Relaxed structures from a DFT study of these cases:
- an O vacancy with added 2 H near the interface of amorphous Al2O3 on amorphous InGaZnO4
- an O vacancy near the interface of amorphous Al2O3 on amorphous InGaZnO4

They can include metastable forms and reference structures, such as a clean host or a free molecule. Learned potentials proposed many of the starting structures, and made any amorphous part.

A periodic cell (Al52Ga20H2In20O157Zn20, charge +4), relaxed in r2SCAN:
271
Lattice="11 0 0 0 11 0 0 0 25.6374" pbc="T T T"
O 7.699 9.478 0.178
O 0.295 9.864 0.238
Ga 8.429 3.803 0.391
In 2.694 3.975 0.507
O 5.762 7.137 0.628
Zn 3.574 0.516 0.713
Zn 7.309 0.261 0.922
O 9.122 5.364 1.125
In 0.082 6.104 1.126
In 3.644 7.507 1.099
O 1.445 7.709 1.107
In 9.49 9.008 1.053
Ga 5.757 5.25 1.181
O 5.965 3.158 1.258
O 3.907 5.388 1.41
O 3.098 2.192 1.613
O 9.201 2.663 1.612
Zn 0.12 2.861 1.616
O 3.38 9.772 1.574
O 0.465 0.928 1.707
Zn 1.509 9.627 1.877
O 1.063 4.461 2.102
O 5.894 0.234 2.372
O 8.793 10.639 2.366
O 9.698 7.546 2.534
Ga 5.845 2.058 2.646
O 6.467 5.55 2.915
Zn 8.528 5.846 2.988
Ga 10.377 0.304 3.052
O 4.342 7.691 3.1
Ga 2.86 2.028 3.425
Zn 8.9 2.879 3.517
O 0.395 9.727 3.476
In 4.303 9.861 3.502
O 1.089 6.7 3.669
O 7.235 2.058 3.849
O 4.611 2.661 3.909
Ga 1.388 4.864 3.947
Zn 5.008 4.687 3.987
Ga 10.782 7.971 3.987
O 2.912 0.345 4.094
In 7.381 10.912 4.182
O 1.594 2.998 4.281
O 9.413 4.551 4.261
Zn 2.912 7.107 4.292
In 6.067 7.318 4.325
O 10.128 1.452 4.458
O 6.037 9.377 4.514
O 3.228 5.17 4.587
O 7.972 6.895 5.004
Zn 1.612 10.213 5.019
O 2.955 8.839 5.117
O 6.177 4.234 5.538
O 8.802 10.059 5.455
Ga 5.687 2.439 5.553
Zn 0.131 2.968 5.617
O 10.683 8.132 5.784
O 0.871 4.915 5.884
O 6.532 0.894 5.952
In 8.314 4.98 5.958
O 5.036 6.834 6.123
In 2.785 4.108 6.446
In 9.773 0.566 6.459
O 4.117 2.393 6.632
In 8.675 8.252 6.599
Zn 0.285 6.522 6.737
O 0.82 10.768 6.709
In 3.865 8.311 6.941
O 9.712 2.656 6.991
Zn 2.713 0.947 7.105
O 1.484 2.535 7.139
Zn 5.67 5.402 7.326
O 4.107 10.416 7.329
O 9.407 6.313 7.393
O 1.741 7.675 7.593
In 6.306 10.839 7.684
O 7.421 4.439 7.773
O 7.029 8.847 7.793
Ga 0.781 9.277 7.826
O 8.405 0.445 8.101
O 4.007 4.564 8.119
In 8.049 2.564 8.474
Ga 4.375 2.71 8.584
O 10.078 9.062 8.575
O 6.041 1.893 8.657
In 0.201 3.052 8.726
Zn 8.498 5.539 8.999
O 3.27 1.185 9.134
O 4.163 8.337 9.073
O 5.925 6.137 9.218
Ga 3.824 10.233 9.236
O 1.897 9.759 9.311
O 10.862 1.177 9.597
O 9.41 3.836 9.609
Zn 2.187 7.634 9.559
In 6.28 8.165 9.624
O 1.655 3.894 9.933
O 5.642 10.419 9.853
In 9.289 10.924 9.94
Zn 1.559 0.499 10.066
Ga 4.563 5.297 10.106
Ga 9.937 7.912 10.078
O 8.271 7.083 10.206
O 0.431 6.939 10.347
O 4.474 3.427 10.408
Zn 6.071 1.31 10.568
O 8.021 1.524 10.572
O 3.122 6.397 10.727
Ga 2.791 2.957 11.129
O 9.694 9.371 11.262
In 1.144 5.32 11.499
In 9.213 2.881 11.586
O 2.128 1.338 11.675
O 3.352 9.391 11.8
O 5.374 5.957 11.898
Zn 7.441 6.251 11.86
Ga 4.177 7.546 11.881
O 5.859 8.507 11.952
O 10.994 3.6 12.193
O 5.195 1.282 12.274
Zn 5 10.364 12.333
O 8.177 4.574 12.395
O 2.668 4.135 12.529
O 10.03 1.106 12.766
Ga 0.87 1.223 12.98
Ga 9.725 8.904 13.036
Zn 4.197 4.952 13.123
O 8.263 7.682 13.232
Ga 2.237 9.109 13.27
O 3.222 7.379 13.45
O 0.477 8.273 13.425
O 0.552 5.596 13.571
Ga 5.838 2.17 13.698
Ga 6.652 8.414 13.714
O 7.673 2.269 13.864
Al 0.148 3.938 13.941
O 1.426 10.705 13.892
O 5.816 4.066 13.976
Al 7.89 4.055 14.023
O 6.234 10.154 14.084
O 0.975 2.417 14.342
O 9.429 9.95 14.529
Al 0.597 6.943 14.603
In 9.241 1.089 14.725
O 9.531 3.773 14.82
O 3.021 9.194 15.135
O 3.942 5.664 15.215
O 5.798 7.391 15.186
O 7.522 5.318 15.328
Al 5.662 5.388 15.291
Al 3.531 7.467 15.275
O 5.283 1.489 15.364
O 10.161 7.2 15.599
Al 1.813 10.377 15.606
Al 6.169 10.949 15.65
O 1.889 6.775 15.769
O 3.065 3.37 15.905
Al 9.792 8.955 15.923
Al 1.496 2.469 16.038
O 0.742 4.255 15.969
Al 2.41 5.041 16.093
O 7.781 0.496 16.226
Al 8.63 6.528 16.19
O 2.195 0.889 16.347
O 8.169 8.279 16.375
Al 4.578 2.733 16.457
O 0.362 9.641 16.476
O 10.484 1.937 16.55
Al 10.126 3.753 16.566
O 5.617 4.172 16.66
O 5.518 9.698 16.738
Al 6.457 8.12 16.869
Al 7.266 4.51 17.163
O 9.085 5.114 17.258
O 3.99 7.618 17.31
O 6.961 6.326 17.551
Al 7.839 1.231 17.831
O 7.723 2.972 17.823
Al 4.204 9.29 17.845
O 2.691 10.072 17.845
O 4.288 1.856 17.936
O 2.333 5.203 17.922
O 1.591 2.503 18.096
Al 2.638 0.967 18.159
Al 0.954 9.505 18.176
Al 10.857 1.774 18.407
O 10.519 3.635 18.424
Al 2.782 6.829 18.372
O 1.313 7.777 18.624
O 6.462 0.49 18.661
O 6.799 8.581 18.667
O 9.304 0.863 18.777
O 0.846 0.224 18.886
Al 1.299 4.122 18.911
O 10.28 9.114 18.917
Al 9.543 4.941 19.234
Al 7.386 7.022 19.171
O 9.1 6.738 19.317
Al 5.107 1.478 19.465
H 6.951 2.965 19.547
Al 10.757 7.472 19.554
O 4.612 9.357 19.652
Al 6.431 9.999 19.788
Al 9.537 10.431 19.8
O 3.341 0.873 19.943
O 0.175 5.486 19.898
O 3.647 6.628 19.925
O 6.183 2.967 20.172
O 6.237 6.31 20.299
O 0.22 2.136 20.357
O 2.234 3.944 20.442
O 8.468 4.367 20.524
O 8.025 10.222 20.591
Al 1.093 0.21 20.693
Al 4.943 7.708 20.713
H 10.369 2.107 20.824
O 5.636 0.461 20.91
O 2.107 9.76 20.889
Al 6.37 4.682 21.022
Al 3.803 10.447 21.011
Al 3.155 5.349 21.065
O 0.202 7.643 21.24
O 10.505 10.636 21.257
O 6.288 8.697 21.385
O 4.624 4.547 21.643
Al 1.486 2.839 21.658
Al 0.297 5.829 21.738
Al 1.804 8.243 21.881
Al 6.719 1.452 22.032
O 3.728 8.254 22.003
O 2.012 6.235 22.096
O 1.411 1.077 22.181
Al 7.591 9.532 22.173
O 8.361 2.208 22.291
Al 8.821 4.176 22.342
O 0.293 3.953 22.427
O 7.158 4.771 22.61
O 9.724 5.879 22.676
O 3.953 10.961 22.785
O 2.843 2.798 22.885
O 9.086 8.953 22.931
Al 10.495 10.096 22.945
O 5.732 2.396 23.148
Al 4.393 3.555 23.102
O 6.965 10.953 23.07
O 0.922 9.069 23.31
Al 2.682 1.048 23.367
O 5.036 6.321 23.597
Al 9.317 7.31 23.668
Al 4.213 7.822 23.653
Al 6.6 5.74 23.948
Al 5.36 10.744 23.878
Al 8.876 1.765 23.958
O 10.136 0.485 24.093
O 9.371 3.576 24.185
Al 0.183 3.864 24.24
O 7.647 7.143 24.223
O 5.417 9.028 24.267
O 2.867 7.969 24.728
O 4.358 3.602 24.848
O 2.191 0.473 24.908
O 10.407 7.555 25.044
Al 1.118 8.398 25.014
O 1.099 5.074 25.093
O 7.623 1.86 25.218
O 0.575 2.493 25.249
Al 5.841 2.539 25.154
O 5.195 0.806 25.26
O 6.857 4.638 25.302
Al 6.651 8.221 25.265
Al 0.52 0.687 25.5

A periodic cell (Al52Ga20H2In20O157Zn20, charge +2), relaxed in r2SCAN:
271
Lattice="11 0 0 0 11 0 0 0 25.6374" pbc="T T T"
O 7.566 9.472 0.222
O 0.276 9.903 0.225
Ga 8.284 3.744 0.321
In 2.556 3.95 0.506
O 5.674 7.156 0.618
Zn 6.96 0.254 0.705
Zn 3.558 0.545 0.704
Ga 5.679 5.285 1.086
O 8.949 5.33 1.073
In 3.565 7.507 1.097
O 1.386 7.711 1.136
In 9.406 9.087 1.067
O 5.848 3.233 1.17
In 10.937 6.131 1.168
O 3.826 5.379 1.325
O 3.092 2.21 1.65
O 9.086 2.664 1.607
Zn 10.991 2.89 1.644
O 3.341 9.804 1.593
O 0.401 0.965 1.733
Zn 1.463 9.648 1.839
O 0.931 4.481 2.168
O 5.815 0.3 2.35
O 9.65 7.535 2.536
O 8.78 10.613 2.451
Ga 5.785 2.13 2.578
O 6.399 5.57 2.857
Zn 8.442 5.816 2.942
Ga 10.358 0.308 3.086
O 4.309 7.706 3.095
Ga 2.854 2.043 3.449
Zn 8.856 2.893 3.512
O 0.395 9.736 3.487
In 4.269 9.891 3.493
O 1.072 6.729 3.717
O 7.156 2.111 3.82
O 4.603 2.709 3.904
Zn 5.001 4.719 3.979
Ga 1.352 4.891 3.971
Ga 10.742 7.984 3.972
In 7.374 10.94 4.139
O 2.913 0.382 4.173
O 9.367 4.573 4.246
O 1.62 3.029 4.332
Zn 2.89 7.139 4.302
In 6.046 7.348 4.297
O 10.1 1.482 4.478
O 6.021 9.415 4.478
O 3.221 5.205 4.575
O 7.941 6.929 5.005
Zn 1.592 10.207 5.032
O 2.969 8.867 5.133
Ga 5.766 2.461 5.498
O 6.201 4.277 5.533
O 8.772 10.08 5.472
Zn 0.153 2.962 5.642
O 10.674 8.157 5.771
O 0.876 4.928 5.919
O 6.65 0.942 5.964
In 8.308 5.029 5.957
O 5.064 6.863 6.129
In 2.83 4.104 6.404
In 9.768 0.563 6.476
O 4.198 2.391 6.601
In 8.681 8.269 6.591
Zn 0.321 6.574 6.73
O 0.824 10.789 6.722
In 3.912 8.357 6.935
O 9.777 2.645 7.036
Zn 2.798 0.97 7.068
O 1.555 2.534 7.138
O 4.176 10.468 7.313
Zn 5.684 5.43 7.352
O 9.429 6.345 7.382
O 1.774 7.736 7.604
In 6.396 10.88 7.695
O 7.47 4.458 7.794
O 7.063 8.868 7.812
Ga 0.829 9.339 7.883
O 4.033 4.564 8.07
O 8.479 0.454 8.175
In 8.131 2.595 8.522
Ga 4.462 2.749 8.545
O 10.142 9.096 8.631
O 6.123 1.917 8.656
In 0.288 3.043 8.728
Zn 8.558 5.574 9.006
O 4.23 8.398 9.05
O 3.352 1.238 9.16
O 5.986 6.165 9.243
Ga 3.909 10.3 9.217
O 1.984 9.826 9.33
O 10.964 1.196 9.646
O 9.524 3.879 9.624
Zn 2.306 7.712 9.564
In 6.336 8.2 9.658
O 5.712 10.469 9.858
O 1.716 3.818 10.014
In 9.379 10.978 10.035
Zn 1.662 0.545 10.143
Ga 10.033 7.939 10.118
O 8.371 7.098 10.237
Ga 4.736 5.312 10.266
O 4.615 3.445 10.374
O 0.564 7.002 10.372
Zn 6.169 1.37 10.588
O 8.125 1.606 10.61
O 3.243 6.445 10.714
Ga 2.974 2.95 11.157
O 9.844 9.395 11.325
In 1.382 5.375 11.444
In 9.335 3.019 11.636
O 2.216 1.393 11.759
O 3.402 9.373 11.834
Zn 7.548 6.259 11.931
O 5.918 8.525 11.908
O 5.456 5.958 11.975
Ga 4.259 7.54 11.951
O 5.239 1.321 12.26
Zn 5.031 10.4 12.328
O 10.856 4.278 12.352
O 8.034 4.479 12.371
O 2.876 4.231 12.459
O 10.157 1.301 12.743
Ga 0.983 1.263 13.095
Ga 9.844 8.825 13.081
O 8.319 7.71 13.185
Ga 2.291 9.081 13.294
Zn 4.355 4.954 13.356
O 0.582 8.081 13.423
O 3.278 7.337 13.494
Ga 5.92 2.117 13.74
Ga 6.722 8.48 13.684
O 7.763 2.243 13.923
O 1.401 10.666 13.896
O 6.308 10.243 13.995
O 5.847 3.942 14.145
Al 0.113 4.07 14.071
Al 7.813 4.079 14.07
O 0.976 2.573 14.354
O 1.258 5.367 14.361
O 9.518 9.886 14.534
In 9.289 1.024 14.739
Al 0.776 6.971 14.808
O 9.512 3.978 14.884
O 7.481 5.574 15.035
O 3.143 9.266 15.046
O 5.734 7.687 15.1
O 4.112 5.707 15.314
Al 3.813 7.569 15.268
O 5.283 1.434 15.369
O 10.228 7.166 15.61
Al 1.915 10.39 15.624
Al 6.19 10.93 15.62
Al 5.821 5.402 15.74
O 3.02 3.344 15.836
Al 2.404 5.014 15.885
O 2.064 7.008 16.016
Al 9.803 8.924 16.007
Al 1.342 2.461 16.136
Al 8.651 6.416 16.058
O 7.838 0.257 16.203
O 2.189 0.936 16.31
O 10.464 1.825 16.39
Al 4.526 2.685 16.436
O 8.192 8.173 16.377
O 0.45 9.592 16.387
O 0.614 4.16 16.503
Al 9.779 3.521 16.702
O 5.707 3.979 16.848
Al 6.442 8.178 16.817
O 5.536 9.774 16.761
O 8.06 2.77 17.282
O 8.869 5.141 17.32
O 6.527 6.362 17.274
O 4.104 7.699 17.262
O 2.567 5.2 17.742
O 2.733 10.116 17.718
Al 7.918 1.087 17.76
Al 2.582 6.934 17.798
O 4.263 1.834 17.938
Al 7.171 4.187 17.868
Al 4.24 9.329 17.873
O 1.51 2.462 18.123
Al 0.984 9.57 18.093
Al 2.613 0.986 18.17
Al 1.127 4.284 18.392
O 10.269 3.42 18.559
O 1.452 7.957 18.626
O 10.194 8.99 18.617
O 6.497 0.49 18.651
O 6.693 8.456 18.658
O 9.333 0.737 18.76
Al 10.883 1.741 18.763
O 0.045 5.765 18.785
O 0.846 0.137 18.896
Al 7.001 6.722 18.986
Al 9.495 4.937 19.164
H 4.189 6.081 19.272
Al 10.851 7.43 19.274
Al 5.109 1.453 19.475
O 8.758 6.757 19.54
O 4.563 9.306 19.67
Al 9.496 10.242 19.684
O 3.529 6.598 19.764
Al 6.4 9.941 19.769
O 3.32 0.843 19.919
O 1.787 4.231 20.238
O 5.899 6.315 20.305
O 0.405 1.85 20.527
O 5.983 2.752 20.451
H 8.756 6.833 20.508
O 7.997 10.095 20.512
Al 0.966 0.143 20.784
Al 6.045 4.547 20.821
Al 4.9 7.774 20.799
O 5.571 0.3 20.881
O 9.699 4.705 20.92
O 2.062 9.706 20.884
Al 2.872 5.402 20.979
O 0.026 7.431 21.009
Al 3.751 10.445 20.971
O 10.434 10.315 21.129
Al 1.286 3.004 21.435
O 6.248 8.698 21.488
O 4.301 4.521 21.578
Al 6.578 1.613 21.843
Al 0.033 5.735 21.83
Al 1.624 8.16 21.806
O 3.605 8.147 21.974
O 1.814 6.278 22.054
Al 7.59 9.601 22.165
O 8.242 2.312 22.253
O 7.146 4.84 22.267
Al 8.818 4.15 22.383
O 2.656 2.44 22.485
O 1.003 0.395 22.586
O 0.442 4.006 22.605
O 3.86 10.903 22.772
Al 4.101 3.354 22.927
Al 10.589 10.212 22.924
O 6.956 0.077 23.013
O 9.045 9.054 23.023
O 5.587 2.407 23.113
O 9.739 5.94 23.061
Al 2.467 0.842 23.33
O 0.735 8.795 23.287
O 5.004 6.373 23.525
Al 4.135 7.846 23.633
Al 6.566 5.736 23.712
Al 9.259 7.442 23.802
Al 5.331 10.792 23.777
Al 8.708 1.721 23.886
O 9.983 0.518 24.198
O 9.31 3.535 24.172
O 7.556 7.143 24.197
O 5.346 9.076 24.236
Al 0.097 3.926 24.317
O 4.034 3.466 24.685
O 2.816 8.003 24.751
O 2.158 0.539 24.992
Al 5.706 2.647 25.02
Al 1.039 8.366 25.033
O 6.683 4.576 25.074
O 5.195 0.806 25.233
O 7.499 1.95 25.18
O 0.98 5.154 25.189
Al 6.554 8.212 25.214
O 0.576 2.572 25.328
O 10.254 7.646 25.25
Al 0.445 0.74 25.512

A periodic cell (Al52Ga20H2In20O157Zn20, charge +2), relaxed in r2SCAN:
271
Lattice="11 0 0 0 11 0 0 0 25.6374" pbc="T T T"
O 7.558 9.485 0.238
O 0.252 9.896 0.235
Ga 8.262 3.751 0.348
In 2.523 3.938 0.555
O 5.633 7.152 0.593
Zn 6.96 0.264 0.728
Zn 3.539 0.534 0.706
Ga 5.65 5.284 1.113
O 8.926 5.332 1.101
In 3.531 7.502 1.112
O 1.357 7.707 1.143
In 9.394 9.078 1.077
O 5.835 3.224 1.196
In 10.917 6.125 1.19
O 3.799 5.374 1.345
O 9.062 2.653 1.615
O 3.319 9.795 1.6
O 0.381 0.946 1.743
O 3.061 2.187 1.667
Zn 10.965 2.867 1.664
Zn 1.442 9.644 1.851
O 0.908 4.457 2.182
O 5.79 0.284 2.353
O 8.756 10.61 2.447
O 9.627 7.532 2.543
Ga 5.763 2.112 2.596
O 6.364 5.565 2.871
Zn 8.417 5.818 2.972
Ga 10.334 0.288 3.095
O 4.278 7.689 3.1
Ga 2.819 2.018 3.467
Zn 8.834 2.875 3.525
O 0.371 9.719 3.498
In 4.241 9.871 3.505
O 1.035 6.702 3.708
O 7.139 2.088 3.827
O 4.568 2.685 3.911
Zn 4.961 4.699 3.993
Ga 1.313 4.864 3.991
Ga 10.719 7.968 3.983
In 7.347 10.92 4.138
O 2.881 0.352 4.177
O 9.348 4.555 4.251
Zn 2.856 7.109 4.299
In 6.013 7.326 4.308
O 1.584 3.001 4.352
O 10.078 1.464 4.48
O 5.998 9.39 4.474
O 3.18 5.179 4.59
O 7.916 6.894 4.993
Zn 1.57 10.181 5.048
O 2.933 8.83 5.137
Ga 5.706 2.434 5.514
O 6.162 4.243 5.528
O 8.753 10.051 5.454
Zn 0.123 2.943 5.677
O 10.644 8.128 5.782
O 6.572 0.899 5.947
O 0.836 4.909 5.925
In 8.278 4.991 5.96
O 5.03 6.83 6.128
In 2.78 4.081 6.433
In 9.747 0.538 6.463
O 4.136 2.361 6.608
In 8.646 8.239 6.582
O 0.8 10.756 6.737
Zn 0.271 6.54 6.752
In 3.862 8.306 6.945
O 9.725 2.617 7.027
Zn 2.735 0.942 7.104
O 1.497 2.524 7.182
Zn 5.652 5.394 7.347
O 4.122 10.412 7.323
O 9.381 6.312 7.389
O 1.729 7.691 7.617
In 6.33 10.829 7.672
O 7.419 4.418 7.779
O 7.024 8.825 7.792
Ga 0.798 9.301 7.897
O 8.423 0.408 8.125
O 4.008 4.536 8.077
In 8.08 2.544 8.488
O 6.073 1.871 8.639
Ga 4.412 2.713 8.555
O 10.103 9.053 8.635
In 0.242 3.043 8.799
Zn 8.505 5.517 9.012
O 3.314 1.184 9.144
O 4.184 8.335 9.056
O 5.951 6.122 9.238
Ga 3.856 10.234 9.234
O 1.935 9.776 9.354
O 10.915 1.15 9.624
O 9.421 3.808 9.621
Zn 2.248 7.626 9.577
In 6.303 8.153 9.641
O 5.674 10.401 9.84
O 1.733 3.882 9.969
In 9.343 10.892 9.954
Zn 1.621 0.521 10.134
Ga 9.986 7.888 10.131
O 8.318 7.06 10.226
Ga 4.682 5.279 10.251
O 4.577 3.409 10.379
O 0.498 6.929 10.38
Zn 6.104 1.296 10.55
O 8.061 1.476 10.584
O 3.207 6.406 10.741
Ga 2.91 2.974 11.153
O 9.755 9.357 11.303
In 1.282 5.334 11.544
In 9.212 2.833 11.643
O 2.201 1.388 11.721
O 3.421 9.364 11.81
Zn 7.526 6.232 11.915
Ga 4.245 7.504 11.939
O 5.925 8.473 11.931
O 5.45 5.919 11.962
O 10.975 3.701 12.137
O 5.251 1.248 12.253
Zn 5.058 10.34 12.322
O 8.173 4.516 12.4
O 2.861 4.202 12.501
O 10.156 1.137 12.812
Ga 0.984 1.298 13.075
Ga 9.826 8.888 13.081
O 8.342 7.682 13.229
Ga 2.326 9.138 13.296
Zn 4.372 4.893 13.352
O 0.597 8.265 13.391
O 3.293 7.352 13.489
Ga 5.95 2.085 13.688
O 0.709 5.563 13.661
Ga 6.731 8.421 13.7
O 7.805 2.206 13.84
Al 0.045 3.981 13.87
O 1.543 10.758 13.917
O 5.907 3.904 14.04
O 6.3 10.169 14.026
Al 7.821 4.049 14.054
O 1.026 2.608 14.353
Al 0.747 6.971 14.61
O 9.511 9.891 14.576
In 9.332 1.024 14.775
O 9.542 3.898 14.848
O 7.536 5.515 15.107
O 3.144 9.226 15.098
O 5.807 7.559 15.187
O 4.146 5.69 15.323
Al 3.687 7.503 15.293
O 5.335 1.446 15.355
O 10.293 7.219 15.565
Al 1.979 10.437 15.637
Al 6.218 10.93 15.613
Al 5.845 5.597 15.739
O 2.027 6.781 15.77
O 3.093 3.399 15.855
Al 8.764 6.453 15.989
Al 9.884 8.94 16.023
Al 1.437 2.52 16.104
Al 2.523 5.059 16.108
O 7.852 0.291 16.204
O 2.275 0.992 16.312
O 10.574 1.857 16.444
Al 4.609 2.726 16.409
O 0.742 4.261 16.431
O 8.258 8.163 16.405
O 0.502 9.651 16.39
Al 9.9 3.559 16.649
O 5.573 9.752 16.74
O 5.766 4.056 16.759
Al 6.525 8.194 16.831
O 8.137 2.815 17.189
O 8.989 5.181 17.253
O 4.082 7.669 17.293
O 6.639 6.303 17.403
Al 7.328 4.337 17.517
Al 7.931 1.149 17.743
O 2.789 10.168 17.709
Al 4.264 9.329 17.841
O 4.32 1.923 17.935
O 2.642 5.221 17.893
O 1.571 2.521 18.118
Al 1.067 9.582 18.08
Al 2.675 1.044 18.158
Al 2.898 6.869 18.345
O 10.331 3.461 18.515
Al 1.163 4.309 18.454
O 6.512 0.555 18.638
O 1.539 7.953 18.569
O 6.705 8.519 18.644
O 10.249 8.986 18.606
O 9.347 0.754 18.725
Al 10.917 1.747 18.665
O 0.076 5.784 18.793
O 0.875 0.16 18.863
Al 9.537 4.952 19.143
Al 7.002 6.853 19.071
H 7.595 4.518 19.164
Al 10.961 7.454 19.25
Al 5.137 1.526 19.476
O 8.731 6.718 19.542
Al 9.498 10.248 19.648
O 4.572 9.338 19.654
Al 6.382 9.996 19.764
O 3.365 0.882 19.902
O 3.503 6.717 20.006
O 1.753 4.294 20.314
O 5.948 6.22 20.304
O 0.408 1.876 20.476
O 5.996 2.864 20.459
H 8.802 6.76 20.51
O 7.995 10.097 20.483
Al 0.942 0.167 20.753
Al 4.838 7.725 20.828
O 5.606 0.366 20.871
O 9.68 4.716 20.904
O 2.047 9.736 20.854
O 0.085 7.429 20.985
Al 3.738 10.456 20.955
Al 5.904 4.575 21.052
Al 2.855 5.466 21.063
O 10.419 10.327 21.102
O 6.244 8.669 21.442
Al 1.241 3.013 21.451
O 4.224 4.524 21.709
Al 0.042 5.751 21.844
Al 1.654 8.182 21.829
Al 6.582 1.651 21.858
O 3.6 8.28 22.038
Al 7.57 9.601 22.138
O 1.796 6.297 22.189
O 8.239 2.341 22.272
O 7.137 4.85 22.344
Al 8.834 4.188 22.407
O 2.595 2.444 22.523
O 0.971 0.414 22.559
O 0.366 3.996 22.621
O 3.861 10.953 22.753
Al 10.569 10.224 22.902
O 6.944 0.082 23
Al 4.034 3.32 23.002
O 9.701 5.966 23.027
O 9.028 9.06 23
O 5.562 2.428 23.123
Al 2.432 0.824 23.326
O 0.725 8.825 23.289
O 5.023 6.438 23.451
Al 4.13 7.893 23.664
Al 6.556 5.77 23.771
Al 9.244 7.46 23.8
Al 5.322 10.822 23.776
Al 8.702 1.74 23.903
O 9.969 0.523 24.196
O 9.291 3.557 24.21
O 7.553 7.167 24.237
Al 0.082 3.909 24.347
O 5.341 9.112 24.255
O 4.008 3.45 24.742
O 2.801 8.009 24.772
O 2.134 0.51 24.987
Al 1.019 8.369 25.035
Al 5.69 2.648 25.052
O 6.646 4.594 25.112
O 5.179 0.817 25.241
O 7.48 1.958 25.186
O 0.958 5.141 25.212
O 10.243 7.641 25.243
Al 6.537 8.238 25.237
O 0.562 2.553 25.345
Al 0.426 0.725 25.523
